Relaxed structures: Ru(0001) on Al2O3(11−20) (corundum structure)

The metal film is strained to fit the substrate, and the learned potential PET-MAD placed it. DFT then relaxed the substrate's upper half and the film's two nearest planes, with the rest of the film rigid.

The substrate's slab alone (32 Al and 48 O atoms), relaxed in r2SCAN+rVV10:
80
Lattice="-6.9858 0 0 -1.0413 -10.1879 0 0 0 28.1356" pbc="T T F"
O -2.269 -5.097 5.5
O -1.748 -0.003 5.5
O -5.045 -8.379 5.753
O -6.997 -6.903 5.753
O -4.524 -3.285 5.753
O -6.476 -1.809 5.753
Al -3.434 -8.861 6.387
Al -1.623 -6.426 6.388
Al -2.913 -3.767 6.387
Al -1.103 -1.332 6.388
Al -6.782 -8.582 6.475
Al -5.259 -6.702 6.476
Al -6.262 -3.488 6.475
Al -4.738 -1.608 6.476
O -1.558 -8.411 7.044
O -3.499 -6.872 7.046
O -1.038 -3.317 7.044
O -2.978 -1.778 7.046
O -5.76 -5.094 7.277
O -5.24 0 7.277
O -6.021 -7.641 7.971
O -5.501 -2.547 7.971
O -3.785 -9.427 8.097
O -1.271 -5.855 8.097
O -3.264 -4.333 8.097
O -0.75 -0.761 8.097
Al -5.447 -9.167 8.821
Al -1.98 -9.124 8.76
Al -3.076 -6.158 8.76
Al -6.594 -6.115 8.82
Al -4.927 -4.073 8.821
Al -1.46 -4.03 8.76
Al -2.555 -1.064 8.76
Al -6.073 -1.021 8.82
O -7.271 -9.407 9.521
O -4.769 -5.874 9.521
O -6.751 -4.314 9.521
O -4.249 -0.78 9.521
O -2.527 -7.641 9.713
O -2.007 -2.547 9.713
O -2.267 -5.094 10.282
O -1.747 0 10.282
O -5.031 -8.428 10.479
O -7.011 -6.854 10.479
O -4.51 -3.334 10.479
O -6.49 -1.76 10.479
Al -6.854 -8.664 11.158
Al -3.334 -8.706 11.224
Al -5.187 -6.618 11.157
Al -1.721 -6.577 11.224
Al -6.334 -3.57 11.158
Al -2.814 -3.612 11.224
Al -4.666 -1.524 11.157
Al -1.201 -1.483 11.224
O -1.532 -8.403 11.88
O -3.523 -6.88 11.88
O -1.011 -3.309 11.88
O -3.003 -1.786 11.88
O -5.76 -5.094 12.009
O -5.24 0 12.009
O -6.021 -7.641 12.713
O -5.5 -2.547 12.713
O -3.757 -9.419 12.938
O -1.299 -5.864 12.94
O -3.236 -4.325 12.938
O -0.778 -0.77 12.94
Al -5.519 -9.247 13.507
Al -6.522 -6.036 13.507
Al -4.998 -4.153 13.507
Al -6.001 -0.942 13.507
Al -1.883 -8.973 13.594
Al -3.172 -6.311 13.595
Al -1.363 -3.88 13.594
Al -2.651 -1.217 13.595
O -7.258 -9.453 14.23
O -4.782 -5.83 14.23
O -6.737 -4.359 14.23
O -4.262 -0.736 14.23
O -2.528 -7.642 14.48
O -2.007 -2.549 14.48

The strained film alone (44 Ru atoms), relaxed in r2SCAN+rVV10:
44
Lattice="-6.9858 0 0 -1.0413 -10.1879 0 0 0 28.1356" pbc="T T F"
Ru -4.61 -9.852 16.85
Ru -7.056 -8.926 16.85
Ru -2.516 -8 16.85
Ru -4.962 -7.074 16.85
Ru -7.407 -6.147 16.85
Ru -2.867 -5.221 16.85
Ru -5.313 -4.295 16.85
Ru -0.772 -3.369 16.85
Ru -3.218 -2.443 16.85
Ru -5.664 -1.517 16.85
Ru -1.123 -0.59 16.85
Ru -3.08 -9.501 18.879
Ru -5.525 -8.575 18.879
Ru -0.985 -7.649 18.879
Ru -3.431 -6.722 18.879
Ru -5.876 -5.796 18.879
Ru -1.336 -4.87 18.879
Ru -3.782 -3.944 18.879
Ru -6.228 -3.018 18.879
Ru -1.687 -2.091 18.879
Ru -4.133 -1.165 18.879
Ru -6.579 -0.239 18.879
Ru -4.61 -9.849 20.99
Ru -7.055 -8.923 20.99
Ru -2.515 -7.997 20.99
Ru -4.961 -7.071 20.99
Ru -7.406 -6.144 20.99
Ru -2.866 -5.218 20.99
Ru -5.312 -4.292 20.99
Ru -0.772 -3.366 20.99
Ru -3.217 -2.44 20.99
Ru -5.663 -1.514 20.99
Ru -1.123 -0.587 20.99
Ru -3.096 -9.541 23.118
Ru -5.542 -8.614 23.118
Ru -1.002 -7.688 23.118
Ru -3.447 -6.762 23.118
Ru -5.893 -5.836 23.118
Ru -1.353 -4.91 23.118
Ru -3.798 -3.983 23.118
Ru -6.244 -3.057 23.118
Ru -1.704 -2.131 23.118
Ru -4.149 -1.205 23.118
Ru -6.595 -0.279 23.118
